Relaxed structures: Ru(0001) on VC(001) (rock salt structure)

The metal film is strained to fit the substrate, and the learned potential PET-MAD placed it. DFT then relaxed the substrate's upper half and the film's two nearest planes, with the rest of the film rigid.

The substrate's slab alone (40 C and 40 V atoms), relaxed in r2SCAN+rVV10:
80
Lattice="2.9262 8.7786 0 -8.7786 2.9262 0 0 0 26.0108" pbc="T T F"
C -4.39 1.463 5.5
C -1.464 1.463 5.5
C -7.316 4.389 5.5
C -4.39 4.389 5.5
C -1.464 4.389 5.5
C 1.462 4.389 5.5
C -4.39 7.315 5.5
C -1.464 7.315 5.5
C 1.462 7.315 5.5
C -4.39 10.241 5.5
V 0 0 5.676
V -5.853 2.926 5.676
V -2.927 2.926 5.676
V 0 2.926 5.676
V -5.853 5.852 5.676
V -2.927 5.852 5.676
V 0 5.852 5.676
V -5.853 8.778 5.676
V -2.927 8.778 5.676
V 0 8.778 5.676
C 0 0 7.616
V -4.389 1.463 7.617
V -1.463 1.463 7.617
C -5.852 2.926 7.616
C -2.926 2.926 7.616
C 0 2.926 7.616
V -7.316 4.389 7.617
V -4.389 4.389 7.617
V -1.463 4.389 7.617
V 1.463 4.389 7.617
C -5.852 5.852 7.616
C -2.926 5.853 7.616
C 0 5.853 7.616
V -4.389 7.316 7.617
V -1.463 7.316 7.617
V 1.463 7.316 7.617
C -5.852 8.779 7.616
C -2.926 8.779 7.616
C 0 8.779 7.616
V -4.389 10.242 7.617
V 0.001 0.001 9.633
V -5.852 2.927 9.633
V -2.926 2.927 9.633
V 0.001 2.927 9.633
V -5.852 5.853 9.633
V -2.926 5.853 9.633
V 0.001 5.853 9.633
V -5.852 8.779 9.633
V -2.926 8.779 9.633
V 0.001 8.779 9.633
C -4.389 1.464 9.716
C -1.462 1.464 9.716
C -7.315 4.39 9.716
C -4.389 4.39 9.716
C -1.463 4.39 9.716
C 1.464 4.39 9.716
C -4.389 7.316 9.716
C -1.463 7.316 9.716
C 1.464 7.316 9.716
C -4.389 10.242 9.716
V -4.389 1.464 11.628
V -1.462 1.464 11.628
V -7.315 4.39 11.628
V -4.389 4.39 11.628
V -1.462 4.39 11.628
V 1.464 4.39 11.628
V -4.389 7.316 11.628
V -1.462 7.316 11.628
V 1.464 7.316 11.628
V -4.389 10.242 11.628
C 0.001 0.001 11.796
C -5.852 2.927 11.796
C -2.926 2.927 11.796
C 0.001 2.927 11.796
C -5.852 5.853 11.796
C -2.926 5.853 11.796
C 0.001 5.853 11.796
C -5.852 8.779 11.796
C -2.926 8.779 11.796
C 0.001 8.779 11.796

The strained film alone (60 Ru atoms), relaxed in r2SCAN+rVV10:
60
Lattice="2.9262 8.7786 0 -8.7786 2.9262 0 0 0 26.0108" pbc="T T F"
Ru -0.455 2.692 14.044
Ru -2.991 2.887 14.044
Ru -5.527 3.082 14.044
Ru -8.063 3.277 14.044
Ru 0.911 4.838 14.044
Ru -1.625 5.033 14.044
Ru -4.161 5.228 14.044
Ru -6.697 5.423 14.044
Ru 2.277 6.984 14.044
Ru -0.26 7.179 14.044
Ru -2.796 7.374 14.044
Ru -5.332 7.569 14.044
Ru 1.106 9.325 14.044
Ru -1.43 9.52 14.044
Ru -3.966 9.715 14.044
Ru -0.506 1.203 16.169
Ru -3.042 1.398 16.169
Ru 0.86 3.349 16.169
Ru -1.676 3.544 16.169
Ru -4.212 3.739 16.169
Ru -6.748 3.934 16.169
Ru -0.311 5.69 16.169
Ru -2.847 5.885 16.169
Ru -5.383 6.08 16.169
Ru 1.055 7.836 16.169
Ru -1.481 8.031 16.169
Ru -4.017 8.226 16.169
Ru -6.553 8.421 16.169
Ru -2.652 10.372 16.169
Ru -5.188 10.567 16.169
Ru -0.462 2.688 18.353
Ru -2.998 2.883 18.353
Ru -5.534 3.079 18.353
Ru -8.07 3.274 18.353
Ru 0.904 4.834 18.353
Ru -1.632 5.029 18.353
Ru -4.169 5.224 18.353
Ru -6.705 5.419 18.353
Ru 2.269 6.98 18.353
Ru -0.267 7.175 18.353
Ru -2.803 7.37 18.353
Ru -5.339 7.565 18.353
Ru 1.099 9.321 18.353
Ru -1.437 9.516 18.353
Ru -3.973 9.711 18.353
Ru -0.527 1.193 20.481
Ru -3.063 1.388 20.481
Ru 0.839 3.339 20.481
Ru -1.697 3.534 20.481
Ru -4.234 3.729 20.481
Ru -6.77 3.924 20.481
Ru -0.332 5.68 20.481
Ru -2.868 5.875 20.481
Ru -5.404 6.07 20.481
Ru 1.034 7.825 20.481
Ru -1.502 8.021 20.481
Ru -4.038 8.216 20.481
Ru -6.574 8.411 20.481
Ru -2.673 10.362 20.481
Ru -5.209 10.557 20.481
